Relaxed crystal structures

Ca2YBiO6 (R3), relaxed in r2SCAN:
{"group": "R3", "cell": {"a": 5.77, "c": 14.84}, "sites": [["Ca", "3a", 0, 0, 0], ["Ca", "3a", 0, 0, 0.498], ["Y", "3a", 0, 0, 0.2211], ["Bi", "3a", 0, 0, 0.7151], ["O", "9b", 0.0589, 0.3417, 0.7847], ["O", "9b", 0.0673, 0.6994, 0.289]]}

CaY2Se4 (P2/m), relaxed in r2SCAN:
{"group": "P2/m", "cell": {"a": 7.044, "b": 4.134, "c": 7.181, "beta": 107.93}, "sites": [["Ca", "1a", 0, 0, 0], ["Y", "1f", 0, 0.5, 0.5], ["Y", "1g", 0.5, 0, 0.5], ["Se", "2m", 0.24, 0, 0.7317], ["Se", "2n", 0.2579, 0.5, 0.2578]]}

NaCaYF6 (P3), relaxed in r2SCAN:
{"group": "P3", "cell": {"a": 5.953, "c": 3.545}, "sites": [["Na", "1a", 0, 0, 0], ["Ca", "1b", "1/3", "2/3", 0.2255], ["Y", "1c", "2/3", "1/3", 0.7131], ["F", "3d", 0.0723, 0.6891, 0.7213], ["F", "3d", 0.3985, 0.0926, 0.2156]]}
